Relaxed point defects in C2B9N9 (Cm)

Each is one defect in a periodic cell, named by the atoms that it adds and removes. Nearby atoms may have rearranged, and its site needn't be the most stable one. Unless it was free, the lattice is the bulk crystal's, which may come from another functional.

B in place of one C atom (B163C35N162, charge -1), relaxed in r2SCAN+rVV10:
360
Lattice="-8.4585 0 8.5389 -11.6085 0 -8.3113 1.575 -18.7349 8.4251" pbc="T T T"
C -11.882 -0.049 -6.932
C -12.038 -1.229 -6.181
B -8.801 0.001 -6.158
C -12.329 -1.219 -4.781
N -12.358 -3.752 -4.694
N -9.048 -2.499 -4.741
N -9.083 0 -4.746
C -12.479 0.001 -4.067
B -9.16 -6.244 -4.031
B -12.508 -4.99 -3.992
B -9.181 -3.743 -4.035
B -12.499 -2.486 -4.011
B -9.233 -1.244 -4.043
N -6.114 -2.454 -2.657
C -6.092 0 -2.735
N -9.449 -8.746 -2.619
N -12.797 -7.479 -2.579
N -9.451 -6.247 -2.619
N -12.802 -4.97 -2.578
N -9.467 -3.747 -2.621
N -12.798 -2.454 -2.577
N -16.194 -1.25 -2.551
N -9.512 -1.249 -2.627
C -12.777 -0.007 -2.641
B -6.262 -6.228 -1.952
C -6.245 -1.215 -2.006
B -2.966 0.002 -1.992
B -9.602 -12.501 -1.918
B -9.599 -9.996 -1.915
B -12.945 -8.731 -1.876
B -9.6 -7.495 -1.915
B -12.95 -6.224 -1.877
B -9.608 -4.993 -1.916
B -12.953 -3.714 -1.868
B -6.267 -3.719 -1.943
B -9.639 -2.492 -1.921
C -12.931 -1.218 -1.916
B -9.667 0.001 -1.923
B -16.323 -2.494 -1.843
B -16.349 0 -1.846
N -3.235 -2.499 -0.581
C -6.532 -1.214 -0.625
N -3.26 0.002 -0.585
N -9.895 -14.969 -0.521
N -9.894 -12.483 -0.508
N -13.237 -11.233 -0.464
N -9.891 -9.99 -0.503
N -13.237 -8.734 -0.464
N -6.548 -8.737 -0.542
N -9.891 -7.493 -0.503
N -13.243 -6.236 -0.463
N -6.553 -6.24 -0.542
N -9.898 -4.995 -0.503
N -13.248 -3.746 -0.459
N -6.559 -3.748 -0.538
N -9.927 -2.497 -0.507
C -13.22 -1.217 -0.534
N -9.952 0.001 -0.51
N -16.587 -4.999 -0.427
N -16.617 -2.5 -0.432
N -16.645 0 -0.437
B -3.354 -6.247 0.128
B -3.367 -3.745 0.126
B -6.701 -2.496 0.15
B -3.399 -1.244 0.123
C -6.677 -0.001 0.067
B -10.043 -16.22 0.179
B -10.047 -13.731 0.198
B -13.387 -12.486 0.241
B -6.701 -12.488 0.162
B -10.042 -11.239 0.202
B -13.386 -9.984 0.24
B -6.697 -9.988 0.162
B -10.041 -8.742 0.202
B -13.39 -7.484 0.24
B -6.7 -7.489 0.162
B -10.044 -6.243 0.201
B -13.397 -4.99 0.242
B -6.706 -4.994 0.162
B -10.061 -3.742 0.199
B -13.392 -2.497 0.234
B -10.1 -1.244 0.194
C -13.365 -0.002 0.155
B -16.733 -6.246 0.277
B -16.751 -3.745 0.274
B -16.795 -1.245 0.268
N -3.647 -8.752 1.54
N -3.648 -6.251 1.539
N -3.66 -3.75 1.537
N -0.299 -2.483 1.487
N -3.701 -1.25 1.531
C -6.972 -0.001 1.491
N -10.334 -16.209 1.577
N -7.009 -14.986 1.571
N -10.34 -13.73 1.61
N -6.992 -12.486 1.574
N -10.335 -11.237 1.614
N -6.989 -9.986 1.574
N -10.334 -8.741 1.614
N -6.992 -7.484 1.573
N -10.336 -6.244 1.614
N -6.997 -4.976 1.572
N -10.35 -3.746 1.612
N -6.995 -2.457 1.569
N -10.392 -1.248 1.606
C -13.664 -0.001 1.58
N -13.682 -12.483 1.652
N -13.679 -9.981 1.652
N -13.682 -7.478 1.652
N -17.024 -6.249 1.689
N -13.689 -4.97 1.654
N -17.04 -3.749 1.686
N -13.688 -2.455 1.656
N -17.09 -1.25 1.677
B -3.807 -12.507 2.248
B -3.799 -10.003 2.245
B -3.796 -7.5 2.243
B -0.454 -6.234 2.203
B -3.801 -4.997 2.242
B -0.455 -3.731 2.209
B -3.824 -2.494 2.239
C -7.126 -1.217 2.22
B -3.845 0.001 2.238
B -10.472 -17.491 2.251
B -7.19 -16.241 2.271
B -10.492 -14.991 2.315
B -7.152 -13.74 2.276
B -10.489 -12.49 2.319
B -7.141 -11.238 2.278
B -10.485 -9.991 2.319
B -7.141 -8.736 2.277
B -10.484 -7.492 2.319
B -7.145 -6.232 2.276
B -10.491 -4.993 2.318
B -7.148 -3.724 2.282
B -10.519 -2.492 2.315
C -13.82 -1.216 2.307
B -10.544 0.002 2.313
B -13.835 -13.737 2.355
B -13.829 -11.234 2.356
B -13.83 -8.731 2.355
B -17.173 -7.497 2.393
B -13.836 -6.225 2.356
B -17.181 -4.995 2.391
B -13.843 -3.719 2.367
B -17.218 -2.493 2.386
N -0.744 -8.738 3.615
N -0.748 -6.241 3.615
N -4.126 -2.501 3.648
C -7.413 -1.218 3.6
N -4.145 0 3.646
C -10.772 -17.514 3.712
N -7.475 -16.236 3.684
N -10.788 -14.978 3.737
N -4.106 -14.989 3.662
N -7.442 -13.737 3.689
N -10.783 -12.488 3.733
N -4.099 -12.497 3.659
N -7.432 -11.238 3.69
N -10.778 -9.993 3.732
N -4.091 -10 3.656
N -7.432 -8.74 3.689
N -10.777 -7.495 3.731
N -4.089 -7.501 3.655
N -7.436 -6.244 3.687
N -10.783 -4.996 3.73
N -4.096 -5.001 3.653
N -7.44 -3.756 3.685
N -10.812 -2.498 3.726
C -14.109 -1.214 3.688
N -10.836 0.001 3.723
N -14.161 -16.233 3.761
N -14.132 -13.733 3.766
N -14.122 -11.233 3.767
N -17.465 -9.995 3.804
N -14.122 -8.734 3.767
N -17.465 -7.497 3.804
N -14.128 -6.236 3.768
N -17.472 -4.998 3.803
N -14.135 -3.747 3.773
B -4.25 -16.241 4.348
B -0.896 -12.487 4.32
B -0.893 -9.987 4.32
B -0.896 -7.487 4.319
B -4.289 -1.246 4.35
C -7.558 -0.004 4.295
B -7.663 -17.489 4.381
B -10.935 -16.24 4.446
B -7.611 -14.992 4.388
B -10.936 -13.744 4.436
B -4.253 -13.744 4.363
B -7.588 -12.49 4.393
B -10.93 -11.245 4.437
B -4.244 -11.248 4.361
B -7.582 -9.99 4.393
B -10.927 -8.745 4.436
B -4.239 -8.749 4.359
B -7.584 -7.492 4.393
B -10.929 -6.245 4.435
B -4.24 -6.248 4.358
B -7.588 -4.999 4.391
B -10.944 -3.743 4.433
B -4.256 -3.746 4.355
B -7.581 -2.503 4.372
B -10.981 -1.244 4.429
C -14.254 0 4.378
B -14.321 -17.488 4.464
B -14.29 -14.989 4.468
B -14.274 -12.486 4.47
B -17.617 -11.244 4.507
B -14.271 -9.985 4.471
B -17.615 -8.745 4.508
B -14.275 -7.486 4.471
B -14.282 -4.992 4.474
B -14.279 -2.495 4.461
N -1.204 -14.984 5.73
N -1.189 -12.484 5.732
N -1.186 -9.983 5.732
C -7.853 -0.006 5.716
N -7.937 -17.485 5.798
N -4.544 -16.281 5.768
N -7.895 -14.987 5.804
N -4.545 -13.765 5.773
N -7.878 -12.487 5.806
N -4.536 -11.256 5.773
N -7.874 -9.988 5.805
N -4.531 -8.752 5.771
N -11.22 -8.749 5.848
N -7.876 -7.487 5.804
N -4.532 -6.251 5.769
N -11.221 -6.248 5.847
N -7.879 -4.982 5.8
N -4.547 -3.75 5.767
N -11.234 -3.748 5.845
N -7.873 -2.469 5.788
N -11.276 -1.249 5.839
N -14.619 -17.484 5.874
N -11.231 -16.272 5.873
N -14.581 -14.985 5.88
N -17.913 -13.754 5.911
N -11.23 -13.761 5.854
N -14.567 -12.484 5.882
N -11.224 -11.252 5.85
N -17.909 -11.247 5.918
N -14.564 -9.983 5.882
N -14.567 -7.48 5.883
N -14.574 -4.971 5.884
C -4.673 -17.52 6.419
B -1.369 -16.239 6.434
B -1.342 -13.737 6.436
B -1.335 -11.235 6.436
C -8.004 -1.229 6.438
C -11.357 -17.518 6.51
B -8.066 -16.241 6.504
B -4.697 -15.017 6.483
B -8.036 -13.741 6.508
B -4.69 -12.508 6.476
B -8.026 -11.239 6.509
B -4.683 -10.002 6.475
B -8.025 -8.738 6.509
B -4.681 -7.499 6.474
B -8.027 -6.235 6.508
B -4.687 -4.997 6.472
B -8.028 -3.729 6.511
B -11.399 -2.493 6.548
B -14.749 -16.24 6.582
B -18.064 -15.009 6.621
B -11.384 -15.012 6.573
B -14.722 -13.738 6.585
B -11.377 -12.508 6.553
B -14.714 -11.235 6.586
B -11.372 -10.001 6.552
B -14.715 -8.733 6.586
B -11.37 -7.498 6.551
B -11.374 -4.996 6.551
C -4.96 -17.522 7.801
N -1.666 -16.234 7.843
N -1.636 -13.734 7.847
C -8.29 -1.236 7.813
C -18.331 -17.526 7.945
C -11.647 -17.523 7.893
N -8.354 -16.236 7.918
N -4.988 -14.989 7.889
N -8.326 -13.737 7.921
N -4.981 -12.497 7.887
N -8.317 -11.239 7.922
N -4.974 -9.999 7.886
N -8.317 -8.742 7.921
N -4.972 -7.499 7.885
N -8.319 -6.248 7.919
N -8.32 -3.764 7.915
N -15.045 -16.235 7.992
N -11.678 -14.984 7.98
N -15.014 -13.735 7.997
N -11.671 -12.496 7.968
N -15.006 -11.236 7.998
N -11.664 -9.999 7.965
N -11.662 -7.499 7.963
N -11.667 -4.999 7.962
B -1.827 -17.488 8.548
C -8.439 -0.029 8.513
B -8.526 -17.488 8.619
B -5.13 -16.24 8.576
B -8.488 -14.99 8.624
B -1.794 -14.988 8.551
B -5.135 -13.743 8.591
B -8.471 -12.49 8.626
B -5.126 -11.248 8.589
B -8.467 -9.991 8.626
B -5.122 -8.748 8.589
B -8.468 -7.493 8.625
B -8.47 -5.001 8.625
B -8.462 -2.51 8.606
B -15.223 -17.489 8.693
B -11.82 -16.24 8.662
B -15.18 -14.99 8.698
B -11.826 -13.741 8.676
B -11.818 -11.248 8.669
B -11.813 -8.749 8.668
N -8.818 -17.484 10.031
N -2.131 -17.484 9.955
N -5.424 -16.281 9.996
N -8.777 -14.986 10.037
N -2.09 -14.983 9.961
N -5.426 -13.763 10.001
N -8.762 -12.487 10.038
N -5.418 -11.252 10
N -8.759 -9.988 10.038
N -5.414 -8.749 10
N -8.76 -7.488 10.037
N -8.763 -4.986 10.036
N -15.517 -17.485 10.103
N -12.116 -16.281 10.083
N -12.119 -13.763 10.087
N -12.11 -11.255 10.082
C -5.553 -17.521 10.648
C -12.247 -17.52 10.732
B -8.945 -16.24 10.739
B -2.25 -16.239 10.664
B -5.577 -15.016 10.712
B -8.918 -13.739 10.742
B -5.571 -12.505 10.703
B -8.91 -11.238 10.743
B -5.565 -10 10.704
B -8.91 -8.737 10.742
B -12.272 -15.016 10.795
C -5.84 -17.523 12.028
C -12.536 -17.522 12.114
N -5.868 -14.986 12.116
N -5.862 -12.492 12.112
N -9.239 -16.234 12.151
N -9.211 -13.736 12.154
N -9.202 -11.236 12.155
B -6.01 -16.241 12.805
B -6.014 -13.739 12.816
B -9.407 -17.488 12.854
B -9.372 -14.989 12.858
N -6.304 -16.28 14.222
N -9.704 -17.484 14.263
C -6.436 -17.523 14.88
